Relaxed structures from a DFT study of aniline adsorbed on bare Ru(0001)

They can include metastable forms and reference structures, such as a clean host or a free molecule. Learned potentials proposed many of the starting structures, and made any amorphous part.

A slab (C6H7NRu64), relaxed in r2SCAN+rVV10 with the first 32 atoms held:
78
Lattice="10.788 0 0 -5.394 9.3427 0 0 0 27" pbc="T T F"
Ru 0 1.557 5
Ru 2.697 1.557 5
Ru 5.394 1.557 5
Ru 8.091 1.557 5
Ru -1.349 3.893 5
Ru 1.349 3.893 5
Ru 4.045 3.893 5
Ru 6.743 3.893 5
Ru -2.697 6.229 5
Ru 0 6.229 5
Ru 2.697 6.229 5
Ru 5.394 6.229 5
Ru -4.045 8.564 5
Ru -1.349 8.564 5
Ru 1.349 8.564 5
Ru 4.045 8.564 5
Ru 1.349 0.779 7.126
Ru 4.045 0.779 7.126
Ru 6.743 0.779 7.126
Ru 9.44 0.779 7.126
Ru 0 3.114 7.126
Ru 2.697 3.114 7.126
Ru 5.394 3.114 7.126
Ru 8.091 3.114 7.126
Ru -1.349 5.45 7.126
Ru 1.349 5.45 7.126
Ru 4.045 5.45 7.126
Ru 6.743 5.45 7.126
Ru -2.697 7.786 7.126
Ru 0 7.786 7.126
Ru 2.697 7.786 7.126
Ru 5.394 7.786 7.126
Ru 5.398 1.55 9.239
Ru 8.104 1.55 9.239
Ru 2.706 1.554 9.248
Ru -1.341 3.89 9.244
Ru 1.355 3.89 9.222
Ru 4.054 3.892 9.244
Ru 0.007 6.217 9.246
Ru 2.708 6.22 9.246
Ru 1.358 8.553 9.238
Ru 0.007 1.554 9.25
Ru 6.752 3.88 9.252
Ru -2.687 6.222 9.26
Ru 5.402 6.223 9.261
Ru -4.037 8.551 9.256
Ru -1.337 8.56 9.252
Ru 4.053 8.561 9.25
Ru 1.355 0.735 11.332
Ru 4.093 0.749 11.283
Ru 9.403 0.747 11.283
Ru 6.745 0.773 11.297
Ru -0.036 3.097 11.329
Ru 2.743 3.098 11.319
Ru 5.431 3.098 11.284
Ru 8.059 3.098 11.284
Ru 6.748 5.434 11.294
Ru -1.378 5.465 11.312
Ru 1.36 5.478 11.343
Ru 4.087 5.473 11.31
Ru -2.667 7.767 11.29
Ru -0.007 7.815 11.289
Ru 2.717 7.818 11.29
Ru 5.379 7.764 11.294
C 1.348 2.465 13.441
C 0.089 4.579 13.414
C 2.554 4.612 13.414
N 1.366 1.053 13.522
C 0.086 3.139 13.479
C 2.597 3.168 13.464
C 1.313 5.322 13.496
H -0.837 5.091 13.688
H 3.466 5.145 13.69
H 0.534 0.637 13.927
H 2.217 0.66 13.911
H -0.777 2.624 13.89
H 3.467 2.68 13.891
H 1.298 6.333 13.886

A slab (C6H7NRu64), relaxed in r2SCAN+rVV10 with the first 32 atoms held:
78
Lattice="10.788 0 0 -5.394 9.3427 0 0 0 27" pbc="T T F"
Ru 0 1.557 5
Ru 2.697 1.557 5
Ru 5.394 1.557 5
Ru 8.091 1.557 5
Ru -1.349 3.893 5
Ru 1.349 3.893 5
Ru 4.045 3.893 5
Ru 6.743 3.893 5
Ru -2.697 6.229 5
Ru 0 6.229 5
Ru 2.697 6.229 5
Ru 5.394 6.229 5
Ru -4.045 8.564 5
Ru -1.349 8.564 5
Ru 1.349 8.564 5
Ru 4.045 8.564 5
Ru 1.349 0.779 7.126
Ru 4.045 0.779 7.126
Ru 6.743 0.779 7.126
Ru 9.44 0.779 7.126
Ru 0 3.114 7.126
Ru 2.697 3.114 7.126
Ru 5.394 3.114 7.126
Ru 8.091 3.114 7.126
Ru -1.349 5.45 7.126
Ru 1.349 5.45 7.126
Ru 4.045 5.45 7.126
Ru 6.743 5.45 7.126
Ru -2.697 7.786 7.126
Ru 0 7.786 7.126
Ru 2.697 7.786 7.126
Ru 5.394 7.786 7.126
Ru 0.01 1.546 9.242
Ru 2.702 1.547 9.242
Ru 5.4 1.553 9.238
Ru 8.102 1.552 9.238
Ru -1.337 3.888 9.246
Ru 1.355 3.894 9.215
Ru 4.051 3.89 9.246
Ru 0.008 6.217 9.245
Ru 2.706 6.218 9.247
Ru 1.358 8.554 9.233
Ru 6.752 3.883 9.255
Ru -2.689 6.223 9.26
Ru 5.404 6.224 9.26
Ru -4.037 8.552 9.259
Ru -1.335 8.559 9.258
Ru 4.048 8.559 9.256
Ru 1.35 0.726 11.298
Ru 4.073 0.753 11.287
Ru 6.747 0.784 11.295
Ru 9.419 0.752 11.289
Ru -0.014 3.092 11.323
Ru 2.724 3.095 11.313
Ru 5.429 3.1 11.287
Ru 8.066 3.101 11.287
Ru 6.749 5.434 11.293
Ru -1.364 5.47 11.312
Ru 4.079 5.471 11.312
Ru -2.684 7.79 11.299
Ru -0.002 7.823 11.282
Ru 2.711 7.822 11.285
Ru 5.395 7.788 11.3
Ru 1.355 5.478 11.39
C 1.321 2.638 13.438
C 2.583 3.317 13.444
C 0.129 4.811 13.397
C 2.584 4.769 13.385
C 0.087 3.36 13.457
C 1.37 5.515 13.579
H 1.304 1.587 13.729
H -0.782 5.342 13.693
H 3.514 5.269 13.675
H 3.443 2.822 13.88
H -0.793 2.891 13.882
H 0.579 7.332 14.018
H 2.24 7.294 14.018
N 1.397 6.757 14.21

A slab (C6H7NRu64), relaxed in rev-vdW-DF2 with the first 32 atoms held:
78
Lattice="10.8452 0 0 -5.4226 9.3922 0 0 0 27.1431" pbc="T T F"
Ru 0 1.565 5.026
Ru 2.711 1.565 5.026
Ru 5.423 1.565 5.026
Ru 8.134 1.565 5.026
Ru -1.356 3.914 5.026
Ru 1.356 3.914 5.026
Ru 4.066 3.914 5.026
Ru 6.779 3.914 5.026
Ru -2.711 6.262 5.026
Ru 0 6.262 5.026
Ru 2.711 6.262 5.026
Ru 5.423 6.262 5.026
Ru -4.066 8.609 5.026
Ru -1.356 8.609 5.026
Ru 1.356 8.609 5.026
Ru 4.066 8.609 5.026
Ru 1.356 0.783 7.164
Ru 4.066 0.783 7.164
Ru 6.779 0.783 7.164
Ru 9.49 0.783 7.164
Ru 0 3.131 7.164
Ru 2.711 3.131 7.164
Ru 5.423 3.131 7.164
Ru 8.134 3.131 7.164
Ru -1.356 5.479 7.164
Ru 1.356 5.479 7.164
Ru 4.066 5.479 7.164
Ru 6.779 5.479 7.164
Ru -2.711 7.827 7.164
Ru 0 7.827 7.164
Ru 2.711 7.827 7.164
Ru 5.423 7.827 7.164
Ru 0.005 1.562 9.299
Ru 2.72 1.562 9.296
Ru 5.425 1.559 9.287
Ru 8.146 1.559 9.287
Ru -1.349 3.912 9.292
Ru 1.362 3.911 9.269
Ru 4.074 3.912 9.292
Ru 6.786 3.901 9.298
Ru -2.702 6.256 9.307
Ru 0.005 6.251 9.295
Ru 2.722 6.253 9.295
Ru 5.428 6.256 9.308
Ru -4.06 8.597 9.304
Ru -1.346 8.606 9.298
Ru 1.364 8.599 9.286
Ru 4.073 8.607 9.297
Ru 4.114 0.754 11.345
Ru 9.451 0.752 11.345
Ru 5.458 3.114 11.345
Ru 8.103 3.114 11.346
Ru -0.006 7.857 11.349
Ru 1.361 0.74 11.39
Ru 6.781 0.777 11.357
Ru -0.036 3.116 11.386
Ru 2.756 3.116 11.378
Ru -1.384 5.495 11.373
Ru 1.365 5.509 11.405
Ru 4.107 5.5 11.371
Ru 6.783 5.464 11.355
Ru -2.683 7.81 11.353
Ru 5.408 7.807 11.355
Ru 2.729 7.859 11.351
C 1.348 2.497 13.498
C 0.085 3.18 13.542
C 2.605 3.198 13.529
C 0.095 4.627 13.489
C 2.569 4.646 13.49
N 1.359 1.078 13.581
C 1.328 5.364 13.569
H -0.832 5.146 13.77
H 3.488 5.178 13.774
H 0.515 0.663 13.984
H 2.212 0.677 13.982
H -0.784 2.667 13.964
H 3.476 2.7 13.964
H 1.319 6.382 13.961

A slab (C6H7NRu64), relaxed in vdW-DF2 with the first 32 atoms held:
78
Lattice="11.1785 0 0 -5.5893 9.6809 0 0 0 27.9774" pbc="T T F"
Ru 0 1.613 5.181
Ru 2.795 1.613 5.181
Ru 5.589 1.613 5.181
Ru 8.384 1.613 5.181
Ru -1.398 4.034 5.181
Ru 1.398 4.034 5.181
Ru 4.191 4.034 5.181
Ru 6.987 4.034 5.181
Ru -2.795 6.455 5.181
Ru 0 6.455 5.181
Ru 2.795 6.455 5.181
Ru 5.589 6.455 5.181
Ru -4.191 8.874 5.181
Ru -1.398 8.874 5.181
Ru 1.398 8.874 5.181
Ru 4.191 8.874 5.181
Ru 1.398 0.807 7.384
Ru 4.191 0.807 7.384
Ru 6.987 0.807 7.384
Ru 9.782 0.807 7.384
Ru 0 3.227 7.384
Ru 2.795 3.227 7.384
Ru 5.589 3.227 7.384
Ru 8.384 3.227 7.384
Ru -1.398 5.647 7.384
Ru 1.398 5.647 7.384
Ru 4.191 5.647 7.384
Ru 6.987 5.647 7.384
Ru -2.795 8.068 7.384
Ru 0 8.068 7.384
Ru 2.795 8.068 7.384
Ru 5.589 8.068 7.384
Ru 0.005 1.616 9.594
Ru 2.801 1.617 9.592
Ru 5.592 1.607 9.57
Ru 8.395 1.607 9.569
Ru -1.389 4.03 9.58
Ru 1.404 4.032 9.569
Ru 4.196 4.031 9.581
Ru 6.994 4.023 9.578
Ru 0.011 6.442 9.586
Ru 2.798 6.443 9.586
Ru -2.786 6.452 9.587
Ru 5.594 6.45 9.587
Ru -4.185 8.868 9.59
Ru -1.389 8.872 9.579
Ru 1.404 8.865 9.569
Ru 4.198 8.872 9.578
Ru 1.401 0.757 11.739
Ru 4.246 0.775 11.689
Ru 6.989 0.801 11.704
Ru 9.736 0.774 11.688
Ru -0.045 3.213 11.741
Ru 2.852 3.212 11.743
Ru 5.627 3.211 11.688
Ru 8.354 3.213 11.689
Ru 6.992 5.631 11.698
Ru -1.443 5.674 11.696
Ru 4.247 5.678 11.696
Ru 5.573 8.047 11.698
Ru -2.766 8.051 11.696
Ru -0.005 8.095 11.696
Ru 2.809 8.096 11.697
Ru 1.403 5.673 11.763
N 1.385 1.101 14.064
C 1.397 2.527 14.075
C 0.158 3.241 14.086
C 2.653 3.215 14.083
C 2.649 4.647 14.121
C 0.191 4.673 14.125
C 1.427 5.382 14.138
H -0.728 5.207 14.333
H 3.579 5.162 14.328
H 0.539 0.681 14.441
H -0.748 2.724 14.377
H 3.547 2.679 14.375
H 1.439 6.426 14.421
H 2.218 0.667 14.454
